Relaxed crystal structures

Nd3AgSiSe7 (P63), relaxed in r2SCAN+rVV10:
{"group": "P6_3", "cell": {"a": 10.674, "c": 6.01}, "sites": [["Ag", "2a", 0, 0, 0], ["Nd", "6c", 0.1269, 0.358, 0.0455], ["Si", "2b", "1/3", "2/3", 0.6353], ["Se", "2b", "1/3", "2/3", 0.2616], ["Se", "6c", 0.0956, 0.2702, 0.5298], ["Se", "6c", 0.1081, 0.5855, 0.784]]}

Nd3AgSiS7 (P63), relaxed in r2SCAN+rVV10:
{"group": "P6_3", "cell": {"a": 10.276, "c": 5.733}, "sites": [["Ag", "2a", 0, 0, 0], ["Nd", "6c", 0.1234, 0.3599, 0.042], ["Si", "2b", "1/3", "2/3", 0.6301], ["S", "2b", "1/3", "2/3", 0.2637], ["S", "6c", 0.0909, 0.2681, 0.5286], ["S", "6c", 0.1149, 0.5903, 0.7742]]}

LiSm3SiS7 (P63), relaxed in r2SCAN+rVV10:
{"group": "P6_3", "cell": {"a": 10.014, "c": 5.68}, "sites": [["Li", "2a", 0, 0, 0], ["Sm", "6c", 0.1271, 0.3582, 0.2637], ["Si", "2b", "1/3", "2/3", 0.8496], ["S", "2b", "1/3", "2/3", 0.481], ["S", "6c", 0.0877, 0.247, 0.7422], ["S", "6c", 0.1092, 0.5865, 0.9939]]}

NaY3SiS7 (P63), relaxed in r2SCAN+rVV10:
{"group": "P6_3", "cell": {"a": 9.909, "c": 5.706}, "sites": [["Na", "2a", 0, 0, 0], ["Y", "6c", 0.1311, 0.3622, 0.2809], ["Si", "2b", "1/3", "2/3", 0.8684], ["S", "2b", "1/3", "2/3", 0.4996], ["S", "6c", 0.0966, 0.2617, 0.7478], ["S", "6c", 0.1077, 0.5849, 1.0181]]}

LiY3SiS7 (P63), relaxed in r2SCAN+rVV10:
{"group": "P6_3", "cell": {"a": 9.796, "c": 5.693}, "sites": [["Li", "2a", 0, 0, 0], ["Y", "6c", 0.1324, 0.3589, 0.2762], ["Si", "2b", "1/3", "2/3", 0.8614], ["S", "2b", "1/3", "2/3", 0.4927], ["S", "6c", 0.0936, 0.2491, 0.7381], ["S", "6c", 0.1049, 0.5819, 1.0095]]}

LiLu3SiS7 (P63), relaxed in r2SCAN+rVV10:
{"group": "P6_3", "cell": {"a": 9.489, "c": 5.825}, "sites": [["Li", "2a", 0, 0, 0], ["Lu", "6c", 0.1469, 0.3621, 0.3047], ["Si", "2b", "1/3", "2/3", 0.8846], ["S", "2b", "1/3", "2/3", 0.5198], ["S", "6c", 0.1057, 0.2509, 0.7309], ["S", "6c", 0.0984, 0.5713, 0.0352]]}

LiEr3SiS7 (P63), relaxed in r2SCAN+rVV10:
{"group": "P6_3", "cell": {"a": 9.625, "c": 5.745}, "sites": [["Li", "2a", 0, 0, 0], ["Er", "6c", 0.1396, 0.3605, 0.2902], ["Si", "2b", "1/3", "2/3", 0.8729], ["S", "2b", "1/3", "2/3", 0.5057], ["S", "6c", 0.0997, 0.2504, 0.7345], ["S", "6c", 0.1012, 0.5766, 0.0223]]}

Er3CuSiS7 (P63), relaxed in r2SCAN+rVV10:
{"group": "P6_3", "cell": {"a": 9.733, "c": 5.645}, "sites": [["Cu", "2a", 0, 0, 0], ["Er", "6c", 0.1315, 0.358, 0.0501], ["Si", "2b", "1/3", "2/3", 0.6387], ["S", "2b", "1/3", "2/3", 0.267], ["S", "6c", 0.0975, 0.2596, 0.5188], ["S", "6c", 0.1037, 0.5807, 0.789]]}

LiY3SiSe7 (P63), relaxed in r2SCAN+rVV10:
{"group": "P6_3", "cell": {"a": 10.185, "c": 6.07}, "sites": [["Li", "2a", 0, 0, 0], ["Y", "6c", 0.1407, 0.3599, 0.2885], ["Si", "2b", "1/3", "2/3", 0.8728], ["Se", "2b", "1/3", "2/3", 0.5007], ["Se", "6c", 0.101, 0.252, 0.7347], ["Se", "6c", 0.0983, 0.575, 0.0241]]}

LiNd3SiSe4S3 (P63), relaxed in r2SCAN+rVV10:
{"group": "P6_3", "cell": {"a": 10.162, "c": 6.185}, "sites": [["Li", "2a", 0, 0, 0], ["Nd", "6c", 0.1511, 0.3548, 0.2884], ["Si", "2b", "1/3", "2/3", 0.8659], ["Se", "2b", "1/3", "2/3", 0.5012], ["S", "6c", 0.1046, 0.2422, 0.716], ["Se", "6c", 0.0949, 0.565, 0.0059]]}

LiY3SiSe6S (P63), relaxed in r2SCAN+rVV10:
{"group": "P6_3", "cell": {"a": 10.147, "c": 5.965}, "sites": [["Li", "2a", 0, 0, 0], ["Y", "6c", 0.1437, 0.3635, 0.286], ["Si", "2b", "1/3", "2/3", 0.8518], ["S", "2b", "1/3", "2/3", 0.4961], ["Se", "6c", 0.1019, 0.2531, 0.7378], ["Se", "6c", 0.099, 0.5743, 0.0141]]}

LiY3SiSe6S (P63), relaxed in r2SCAN:
{"group": "P6_3", "cell": {"a": 10.175, "c": 6.028}, "sites": [["Li", "2a", 0, 0, 0], ["Y", "6c", 0.1446, 0.3637, 0.2919], ["Si", "2b", "1/3", "2/3", 0.8577], ["S", "2b", "1/3", "2/3", 0.5047], ["Se", "6c", 0.1026, 0.2523, 0.7359], ["Se", "6c", 0.0999, 0.5744, 0.0196]]}

LiY3SiSe6S (P21), relaxed in r2SCAN+rVV10:
{"group": "P2_1", "cell": {"a": 10.052, "b": 6.159, "c": 10.018, "beta": 119.96}, "sites": [["Li", "2a", -0.0002, 0, -0.0007], ["Y", "2a", 0.3601, 0.3147, 0.15], ["Y", "2a", 0.784, 0.2938, 0.6427], ["Y", "2a", 0.8415, 0.2948, 0.2006], ["Si", "2a", 0.6649, 0.8813, 0.3311], ["Se", "2a", 0.6678, 0.5128, 0.3348], ["S", "2a", 0.2434, 0.7209, 0.1044], ["Se", "2a", 0.857, 0.7304, 0.7485], ["Se", "2a", 0.8921, 0.7308, 0.1452], ["Se", "2a", 0.5591, 0.0277, 0.0902], ["Se", "2a", 0.5216, 0.0285, 0.4272], ["Se", "2a", 0.9007, 0.0353, 0.4701]]}

LiY3SiSe6S (P21), relaxed in r2SCAN+rVV10:
{"group": "P2_1", "cell": {"a": 10.157, "b": 5.942, "c": 10.171, "beta": 119.48}, "sites": [["Li", "2a", -0.0009, 0, -0.0003], ["Y", "2a", 0.3624, 0.274, 0.128], ["Y", "2a", 0.7746, 0.2798, 0.6406], ["Y", "2a", 0.8637, 0.2725, 0.2222], ["Si", "2a", 0.6649, 0.8699, 0.3263], ["Se", "2a", 0.6648, 0.492, 0.3284], ["Se", "2a", 0.2557, 0.7391, 0.0961], ["Se", "2a", 0.8431, 0.7411, 0.7494], ["Se", "2a", 0.9044, 0.7392, 0.1571], ["S", "2a", 0.5847, 0.0152, 0.1071], ["Se", "2a", 0.5197, 0.0202, 0.4179], ["Se", "2a", 0.8994, 0.0172, 0.4779]]}
